Relaxed structures: P63/mmc Ta3AlC2(0001) on Fm-3m PbS(111)

7 cells of Ta3AlC2(0001) on 4 of PbS(111), with [41-50] along [01-1]; the film is strained by +3.1% and +3.1% in the plane and −2.9% along its normal. The learned potential PET-MAD placed the film on the substrate, for up to three pairs of terminations. DFT then relaxed up to 6 Å on each side of the interface, with the rest of the substrate held and the rest of the film rigid, and the same atoms of each slab alone.

The interface (14 Al, 28 C, 28 Pb, 28 S and 42 Ta atoms), relaxed in r2SCAN+rVV10:
140
Lattice="4.2033 7.2804 0 -8.4066 0 0 0 0 56" pbc="T T F"
Pb -2.098 6.238 6.813
Pb 2.106 6.238 6.813
S -4.202 5.035 8.124
S 0.001 5.035 8.124
S -6.309 1.086 8.332
S -2.106 1.086 8.332
Pb -4.207 0.047 9.964
Pb -0.003 0.047 9.964
Pb -6.3 3.638 9.97
Pb -2.097 3.638 9.97
S -4.202 2.513 11.638
S 0.001 2.513 11.638
S -2.103 5.988 11.733
S 2.101 5.988 11.733
Pb -6.305 1.213 13.417
Pb -2.102 1.213 13.417
Pb -4.203 4.854 13.417
Pb 0 4.854 13.417
S -4.203 0 15.133
S 0 0 15.133
S -2.102 3.64 15.133
S 2.102 3.64 15.133
Pb -4.203 2.427 16.849
Pb 0 2.427 16.849
Pb -2.102 6.067 16.849
Pb 2.102 6.067 16.849
S -6.305 1.213 18.565
S -2.102 1.213 18.565
S -4.203 4.854 18.565
S 0 4.854 18.565
Pb -4.203 0 20.281
Pb 0 0 20.281
Pb -2.102 3.64 20.281
Pb 2.102 3.64 20.281
S -4.203 2.427 21.997
S 0 2.427 21.997
S -2.102 6.067 21.997
S 2.102 6.067 21.997
Pb -6.305 1.213 23.713
Pb -2.102 1.213 23.713
Pb -4.203 4.854 23.713
Pb 0 4.854 23.713
S 0.02 0.04 25.242
S -2.074 3.643 25.265
S 0.039 7.239 25.559
S 2.058 3.601 25.78
Pb -2.149 6.043 26.976
Pb -0.143 2.37 27.194
Pb 1.92 6.007 27.216
Pb -4.516 2.512 27.676
S -0.067 4.839 28.571
S -6.491 1.076 28.7
Pb 2.066 3.602 30.169
Pb -2.433 5.459 30.182
S -3.392 1.457 31.011
S 3.318 6.566 31.003
Ta 0.31 0.65 32.75
Ta 1.479 6.924 32.697
Ta -5.093 1.725 32.781
Ta -2.186 2.794 32.771
Ta 0.891 3.758 32.831
Ta -4.538 4.881 32.794
Ta -1.521 5.847 32.866
C -6.33 0.309 33.94
C -0.355 2.375 33.897
C 0.287 5.52 33.928
C -3.329 1.379 33.986
C -5.733 3.455 33.961
C -2.756 4.492 33.987
C 3.273 6.589 33.98
Ta -1.524 1.035 35.227
Ta -6.951 2.046 35.262
Ta -3.95 3.117 35.265
Ta -0.938 4.132 35.262
Ta 2.05 5.186 35.257
Ta -3.338 6.223 35.256
Ta -0.337 7.26 35.269
C 1.466 6.924 36.547
C 0.26 0.677 36.552
C -5.149 1.706 36.553
C -2.144 2.757 36.553
C 0.861 3.781 36.558
C -4.548 4.848 36.563
C -1.541 5.862 36.557
Ta -6.351 0.319 37.757
Ta -3.349 1.359 37.757
Ta -0.347 2.399 37.757
Ta -5.751 3.439 37.757
Ta -2.749 4.479 37.757
Ta 0.254 5.519 37.757
Ta 3.256 6.559 37.757
Al -1.545 1.014 39.934
Al -6.949 2.054 39.934
Al -3.947 3.094 39.934
Al -0.944 4.134 39.934
Al 2.058 5.174 39.934
Al -3.346 6.214 39.934
Al -0.344 7.254 39.934
Ta -6.35 0.32 42.116
Ta -3.348 1.36 42.116
Ta -0.346 2.4 42.116
Ta -5.75 3.44 42.116
Ta -2.747 4.48 42.116
Ta 0.255 5.52 42.116
Ta 3.257 6.56 42.116
C 0.256 0.665 43.303
C -5.149 1.705 43.303
C -2.146 2.745 43.303
C 0.856 3.785 43.303
C -4.548 4.825 43.303
C -1.546 5.865 43.303
C 1.457 6.906 43.303
Ta -1.546 1.013 44.585
Ta -6.951 2.053 44.585
Ta -3.948 3.093 44.585
Ta -0.946 4.133 44.585
Ta 2.056 5.173 44.585
Ta -3.348 6.213 44.585
Ta -0.345 7.253 44.585
C -6.351 0.319 45.873
C -3.349 1.359 45.873
C -0.346 2.399 45.873
C -5.75 3.439 45.873
C -2.748 4.479 45.873
C 0.254 5.519 45.873
C 3.257 6.559 45.873
Ta 0.253 0.666 47.057
Ta -5.151 1.706 47.057
Ta -2.149 2.746 47.057
Ta 0.853 3.786 47.057
Ta -4.551 4.826 47.057
Ta -1.548 5.866 47.057
Ta 1.454 6.906 47.057
Al -1.542 1.016 49.206
Al -6.946 2.056 49.206
Al -3.944 3.096 49.206
Al -0.942 4.136 49.206
Al 2.061 5.176 49.206
Al -3.343 6.217 49.206
Al -0.341 7.257 49.206

The strained slab of P63/mmc Ta3AlC2(0001) alone (14 Al, 28 C and 42 Ta atoms), relaxed in r2SCAN+rVV10:
84
Lattice="4.2033 7.2804 0 -8.4066 0 0 0 0 30.24" pbc="T T F"
Ta 0.248 0.669 6.959
Ta -5.157 1.71 6.959
Ta -2.154 2.75 6.959
Ta 0.848 3.79 6.959
Ta -4.556 4.83 6.959
Ta -1.554 5.87 6.959
Ta 1.449 6.91 6.959
C -6.352 0.323 8.062
C -3.35 1.363 8.062
C -0.347 2.403 8.062
C -5.751 3.443 8.062
C -2.749 4.483 8.062
C 0.253 5.523 8.062
C 3.256 6.563 8.062
Ta -1.546 1.016 9.386
Ta -6.95 2.056 9.386
Ta -3.948 3.097 9.386
Ta -0.945 4.136 9.386
Ta 2.057 5.177 9.386
Ta -3.347 6.217 9.386
Ta -0.345 7.257 9.386
C 0.254 0.67 10.688
C -5.15 1.71 10.687
C -2.148 2.75 10.688
C 0.854 3.791 10.688
C -4.55 4.831 10.688
C -1.547 5.87 10.688
C 1.455 6.911 10.687
Ta -6.343 0.319 11.859
Ta -3.34 1.359 11.859
Ta -0.338 2.399 11.859
Ta -5.742 3.439 11.859
Ta -2.74 4.479 11.859
Ta 0.263 5.519 11.859
Ta 3.265 6.559 11.859
Al -1.536 1.014 14.036
Al -6.94 2.054 14.036
Al -3.938 3.094 14.036
Al -0.935 4.134 14.036
Al 2.067 5.175 14.036
Al -3.337 6.215 14.036
Al -0.335 7.255 14.036
Ta -6.341 0.32 16.218
Ta -3.339 1.36 16.218
Ta -0.337 2.4 16.218
Ta -5.741 3.44 16.218
Ta -2.739 4.48 16.218
Ta 0.264 5.52 16.218
Ta 3.266 6.56 16.218
C 0.264 0.666 17.405
C -5.14 1.706 17.405
C -2.137 2.746 17.405
C 0.865 3.786 17.405
C -4.539 4.826 17.405
C -1.537 5.866 17.405
C 1.465 6.906 17.405
Ta -1.537 1.013 18.687
Ta -6.942 2.054 18.687
Ta -3.939 3.094 18.687
Ta -0.937 4.134 18.687
Ta 2.065 5.174 18.687
Ta -3.339 6.214 18.687
Ta -0.337 7.254 18.687
C -6.342 0.319 19.975
C -3.34 1.359 19.975
C -0.337 2.399 19.975
C -5.741 3.439 19.975
C -2.739 4.479 19.975
C 0.263 5.519 19.975
C 3.266 6.559 19.975
Ta 0.262 0.666 21.159
Ta -5.142 1.706 21.159
Ta -2.14 2.746 21.159
Ta 0.862 3.786 21.159
Ta -4.542 4.826 21.159
Ta -1.54 5.866 21.159
Ta 1.463 6.906 21.159
Al -1.533 1.017 23.308
Al -6.937 2.057 23.308
Al -3.935 3.097 23.308
Al -0.933 4.137 23.308
Al 2.07 5.177 23.308
Al -3.335 6.217 23.308
Al -0.332 7.257 23.308
